Relaxed surfaces of SCaOLi2 (P63/mmc)

Miller indices refer to the conventional cell with roughly a = 3.9 Å, c = 11.3 Å. A slab's termination, or an adsorbate's site, needn't be the most stable one. Unless it was free, the lattice is the bulk crystal's, which may come from another functional.

A (0001) slab (2 Ca, 4 Li, 2 O and 2 S atoms), relaxed in r2SCAN+rVV10 with the first 4 atoms held:
10
Lattice="3.9606 0 0 -1.9803 3.43 0 0 0 24.4293" pbc="T T F"
S 0 0 10.346
Li 0 2.287 11.247
Ca 0 0 13.182
O 0 2.287 13.182
Ca 0 0 7.521
O 1.98 1.143 7.547
Li 1.98 1.143 9.461
Li 0 2.287 15.106
S 0 0 16.042
Li 1.98 1.143 16.72

A (10-10) slab (6 Ca, 12 Li, 6 O and 6 S atoms), relaxed in r2SCAN+rVV10:
30
Lattice="3.9606 0 0 0 11.3445 0 0 0 24.1667" pbc="T T F"
Li 0 6.704 7.542
Li 0 10.313 7.542
O 0 8.508 7.762
S 1.98 0.071 8.554
S 1.98 5.601 8.554
Ca 1.98 8.508 8.706
Ca 1.98 2.836 8.782
Li 0 0.853 9.76
O 0 2.836 9.8
Li 0 4.82 9.76
Li 1.98 6.562 10.925
Li 1.98 10.455 10.925
O 1.98 8.508 10.994
S 0 0 12.083
Ca 0 2.836 12.098
S 0 5.672 12.083
Ca 0 8.508 12.068
Li 1.98 0.89 13.242
O 1.98 2.836 13.173
Li 1.98 4.782 13.242
Li 0 6.525 14.406
O 0 8.508 14.367
Li 0 10.492 14.406
Ca 1.98 8.508 15.385
Ca 1.98 2.836 15.461
S 1.98 5.743 15.613
S 1.98 11.274 15.613
O 0 2.836 16.405
Li 0 1.032 16.624
Li 0 4.641 16.624

A (21-30) slab (16 Ca, 32 Li, 16 O and 16 S atoms), relaxed in r2SCAN+rVV10:
80
Lattice="10.4789 0 0 0 11.3445 0 0 0 24.9592" pbc="T T F"
Li 0.824 6.688 7.588
Li 0.824 10.328 7.588
S 3.008 0.011 7.841
S 3.008 5.661 7.841
O 0.93 8.508 7.798
Ca 2.942 2.836 7.964
Ca 3.055 8.508 7.954
Li 5.077 1.022 8.467
Li 5.077 4.65 8.467
O 4.983 2.836 8.612
Li 7.572 6.711 8.909
Li 7.572 10.306 8.909
S 9.713 0.055 9.147
S 9.713 5.617 9.147
O 7.576 8.508 9.069
Ca 9.747 2.836 9.337
Ca 9.784 8.508 9.304
Li 1.506 0.86 9.621
O 1.464 2.836 9.647
Li 1.506 4.812 9.621
Li 3.725 6.559 10.05
Li 3.725 10.457 10.05
O 3.736 8.508 10.074
S 6 0.005 10.487
S 6 5.667 10.487
Ca 5.992 2.836 10.576
Ca 5.979 8.508 10.566
Li 8.249 0.886 10.962
O 8.277 2.836 10.984
Li 8.249 4.786 10.962
Li 10.47 6.563 11.405
Li 10.47 10.454 11.405
O 0.008 8.508 11.466
S 2.249 0 11.818
Ca 2.26 2.836 11.809
S 2.249 5.673 11.818
Ca 2.242 8.508 11.798
Li 4.483 0.898 12.258
O 4.494 2.836 12.257
Li 4.483 4.775 12.258
Li 6.744 6.57 12.702
O 6.733 8.508 12.703
Li 6.744 10.447 12.702
S 8.979 0 13.142
S 8.979 5.672 13.142
Ca 8.985 2.836 13.161
Ca 8.967 8.508 13.151
O 0.74 2.836 13.494
Li 0.757 0.89 13.555
Li 0.757 4.782 13.555
Li 2.979 6.559 13.997
O 2.95 8.508 13.976
Li 2.979 10.458 13.997
Ca 5.249 2.836 14.393
Ca 5.236 8.508 14.384
S 5.227 5.677 14.472
S 5.227 11.339 14.472
Li 7.503 0.887 14.909
O 7.492 2.836 14.885
Li 7.503 4.785 14.909
Li 9.722 6.532 15.338
O 9.764 8.508 15.312
Li 9.722 10.485 15.338
Ca 1.481 8.508 15.623
Ca 1.443 2.836 15.655
S 1.514 5.727 15.812
S 1.514 11.29 15.812
O 3.651 2.836 15.89
Li 3.655 1.039 16.05
Li 3.655 4.634 16.05
O 6.245 8.508 16.347
Li 6.151 6.694 16.492
Li 6.151 10.323 16.492
Ca 8.172 2.836 17.005
Ca 8.285 8.508 16.995
S 8.22 5.684 17.119
S 8.22 11.333 17.119
O 10.297 2.836 17.162
Li 10.403 1.016 17.372
Li 10.403 4.656 17.372

A (11-20) slab (12 Ca, 24 Li, 12 O and 12 S atoms), relaxed in r2SCAN+rVV10:
60
Lattice="6.86 0 0 0 11.3445 0 0 0 24.9216" pbc="T T F"
S 3.43 0 7.407
S 3.43 5.672 7.407
Ca 3.362 2.836 7.524
Ca 3.498 8.508 7.524
Li 5.572 1.028 7.641
Li 5.572 4.645 7.641
Li 1.288 6.7 7.641
Li 1.288 10.317 7.641
O 5.494 2.836 7.812
O 1.366 8.508 7.812
S 0 0 9.444
Li 2.303 0.885 9.446
Li 2.303 4.787 9.446
S 0 5.672 9.444
Li 4.557 6.557 9.446
Li 4.557 10.459 9.446
O 2.284 2.836 9.462
O 4.576 8.508 9.462
Ca 6.852 2.836 9.56
Ca 0.008 8.508 9.56
Ca 3.442 2.836 11.43
Ca 3.418 8.508 11.43
S 3.43 0 11.454
Li 5.716 0.9 11.491
O 5.723 2.836 11.53
Li 5.716 4.772 11.491
S 3.43 5.672 11.454
Li 1.144 6.573 11.491
O 1.137 8.508 11.53
Li 1.144 10.444 11.491
Li 2.286 0.9 13.43
O 2.293 2.836 13.392
Li 2.286 4.772 13.43
Li 4.574 6.573 13.43
O 4.567 8.508 13.392
Li 4.574 10.444 13.43
S 0 0 13.467
Ca 0.012 2.836 13.491
S 0 5.672 13.467
Ca 6.848 8.508 13.491
Ca 3.422 2.836 15.362
Ca 3.438 8.508 15.362
S 3.43 0 15.478
Li 5.733 0.885 15.475
O 5.714 2.836 15.46
Li 5.733 4.787 15.475
S 3.43 5.672 15.478
Li 1.127 6.557 15.475
O 1.146 8.508 15.46
Li 1.127 10.459 15.475
O 2.064 2.836 17.11
O 4.796 8.508 17.11
Li 2.142 1.028 17.28
Li 2.142 4.645 17.28
Li 4.718 6.7 17.28
Li 4.718 10.317 17.28
Ca 6.792 2.836 17.397
Ca 0.068 8.508 17.397
S 0 0 17.514
S 0 5.672 17.514

A (0001) slab (4 Ca, 8 Li, 4 O and 4 S atoms), relaxed in r2SCAN+rVV10 with the first 13 atoms held:
20
Lattice="3.9606 0 0 -1.9803 3.43 0 0 0 35.7739" pbc="T T F"
Li 0 2.287 11.247
Ca 0 0 13.182
O 0 2.287 13.182
Li 0 2.287 15.117
S 0 0 16.018
Li 1.98 1.143 16.919
Ca 0 0 18.855
O 1.98 1.143 18.855
Li 1.98 1.143 20.79
S 0 0 21.691
Li 0 2.287 22.592
Ca 0 0 24.527
O 0 2.287 24.527
Ca 0 0 7.521
O 1.98 1.143 7.547
Li 1.98 1.143 9.461
S 0 0 10.346
Li 0 2.287 26.451
S 0 0 27.386
Li 1.98 1.143 28.065

A (10-10) slab (10 Ca, 20 Li, 10 O and 10 S atoms), relaxed in r2SCAN+rVV10 with the first 16 atoms held:
50
Lattice="3.9606 0 0 0 11.3445 0 0 0 31.0267" pbc="T T F"
Li 1.98 0.901 13.227
O 1.98 2.836 13.227
Li 1.98 4.771 13.227
Li 0 6.573 14.37
O 0 8.508 14.37
Li 0 10.444 14.37
S 1.98 0 15.513
Ca 1.98 2.836 15.513
S 1.98 5.672 15.513
Ca 1.98 8.508 15.513
Li 0 0.901 16.657
O 0 2.836 16.657
Li 0 4.771 16.657
Li 1.98 6.573 17.8
O 1.98 8.508 17.8
Li 1.98 10.444 17.8
Li 0 6.706 7.537
Li 0 10.311 7.537
O 0 8.508 7.761
S 1.98 0.073 8.547
S 1.98 5.599 8.547
Ca 1.98 8.508 8.707
Ca 1.98 2.836 8.782
Li 0 0.849 9.755
O 0 2.836 9.808
Li 0 4.823 9.755
Li 1.98 6.569 10.92
Li 1.98 10.448 10.92
O 1.98 8.508 10.993
S 0 0.011 12.071
Ca 0 2.836 12.103
S 0 5.661 12.071
Ca 0 8.508 12.087
Ca 0 2.836 18.94
Ca 0 8.508 18.924
S 0 5.683 18.955
S 0 11.333 18.955
O 1.98 2.836 20.033
Li 1.98 0.896 20.107
Li 1.98 4.776 20.107
O 0 8.508 21.219
Li 0 6.521 21.272
Li 0 10.495 21.272
Ca 1.98 8.508 22.245
Ca 1.98 2.836 22.319
S 1.98 5.745 22.479
S 1.98 11.271 22.479
O 0 2.836 23.266
Li 0 1.034 23.49
Li 0 4.639 23.49
